Relaxed surfaces of Pd2As2Rb4O9 (P42/m)

Miller indices refer to the conventional cell with roughly a = 10.8 Å, c = 5.6 Å. A slab's termination, or an adsorbate's site, needn't be the most stable one. Unless it was free, the lattice is the bulk crystal's, which may come from another functional.

A (100) slab (4 As, 18 O, 4 Pd and 8 Rb atoms), relaxed in r2SCAN+rVV10:
34
Lattice="5.4989 0 0 0 10.3764 0 0 0 25.1117" pbc="T T F"
Rb 0 3.158 8.036
O 2.749 3.064 8.414
Rb 2.749 9.443 8.566
O 0 8.529 8.661
Rb 2.749 5.665 9.687
O 0 5.92 9.726
O 1.353 1.246 9.808
O 4.146 1.246 9.808
As 2.749 2.245 9.89
As 0 7.589 10.034
O 1.391 7.775 11.027
O 4.108 7.775 11.027
Pd 0 0.642 11.202
O 2.749 3.31 11.174
Rb 0 3.694 11.818
Pd 2.749 9.095 11.771
O 1.375 0 12.556
O 4.124 0 12.556
Pd 2.749 1.281 13.341
Rb 0 6.683 13.294
O 2.749 7.066 13.938
Pd 0 9.735 13.909
O 1.391 2.601 14.084
O 4.108 2.601 14.084
As 0 2.787 15.077
As 2.749 8.132 15.221
O 1.353 9.13 15.303
O 4.146 9.13 15.303
O 0 4.456 15.386
Rb 2.749 4.711 15.425
Rb 2.749 0.934 16.546
O 0 1.848 16.451
O 2.749 7.312 16.697
Rb 0 7.218 17.076

A (120) slab (12 As, 54 O, 12 Pd and 24 Rb atoms), relaxed in r2SCAN+rVV10:
102
Lattice="5.4989 0 0 0 23.2023 0 0 0 34.9344" pbc="T T F"
O 0 18.196 8.524
Rb 2.749 19.01 8.738
O 0 15.368 9.024
Rb 0 22.855 9.325
Rb 2.749 14.737 9.612
As 0 16.946 9.619
O 2.749 23.04 10.045
O 1.4 16.907 10.623
O 4.099 16.907 10.623
O 1.369 20.781 10.62
O 4.13 20.781 10.62
As 2.749 21.705 11.078
Pd 2.749 17.907 11.747
Pd 0 19.821 11.788
Rb 0 14.757 12.027
Rb 2.749 1.73 12.613
O 2.749 14.437 12.611
O 2.749 22.161 12.68
O 0 2.036 12.908
O 1.367 18.809 12.905
O 4.132 18.809 12.905
O 0 4.793 13.423
Rb 0 22.445 13.485
Rb 2.749 5.531 13.588
Pd 0 17.491 13.641
As 0 3.257 14.075
As 2.749 15.202 14.104
Pd 2.749 19.74 14.107
Rb 0 9.017 14.259
O 1.35 16.147 14.404
O 4.149 16.147 14.404
O 2.749 9.171 14.911
O 1.398 2.875 15.009
O 4.101 2.875 15.009
O 1.383 20.685 15.281
O 4.116 20.685 15.281
O 2.749 14.119 15.404
O 1.362 6.996 15.611
O 4.137 6.996 15.611
Rb 0 13.985 15.759
As 2.749 7.914 16.046
As 0 20.125 16.132
Pd 2.749 3.778 16.229
Rb 2.749 17.662 16.445
O 0 18.478 16.425
Rb 0 0.769 16.548
Pd 0 5.834 16.576
Rb 2.749 11.253 16.97
O 2.749 0.796 17.327
O 0 11.483 17.358
O 1.379 4.64 17.467
O 4.12 4.64 17.467
O 2.749 8.485 17.607
O 0 21 17.576
Rb 2.749 21.23 17.964
Pd 0 3.447 18.358
Rb 0 8.512 18.387
O 0 14.006 18.51
Rb 2.749 14.821 18.489
Pd 2.749 5.503 18.706
As 0 12.358 18.803
As 2.749 1.367 18.889
Rb 0 18.499 19.176
O 1.362 2.285 19.323
O 4.137 2.285 19.323
O 2.749 18.365 19.531
O 1.383 11.798 19.654
O 4.116 11.798 19.654
O 1.398 6.405 19.926
O 4.101 6.405 19.926
O 2.749 0.11 20.024
O 1.35 16.336 20.53
O 4.149 16.336 20.53
Rb 0 0.264 20.675
Pd 2.749 12.743 20.828
As 2.749 17.281 20.83
As 0 6.024 20.859
Rb 2.749 3.75 21.347
Pd 0 14.992 21.294
Rb 0 10.038 21.449
O 0 4.488 21.511
O 0 7.245 22.026
O 1.367 13.674 22.029
O 4.132 13.674 22.029
Rb 2.749 7.551 22.321
O 2.749 10.322 22.254
O 2.749 18.046 22.324
Rb 0 17.726 22.908
Pd 0 12.662 23.146
Pd 2.749 14.577 23.187
As 2.749 10.778 23.857
O 1.369 11.702 24.315
O 4.13 11.702 24.315
O 1.4 15.576 24.312
O 4.099 15.576 24.312
O 2.749 9.443 24.889
As 0 15.537 25.316
Rb 2.749 17.746 25.322
Rb 0 9.628 25.61
O 0 17.115 25.91
Rb 2.749 13.474 26.197
O 0 14.288 26.41
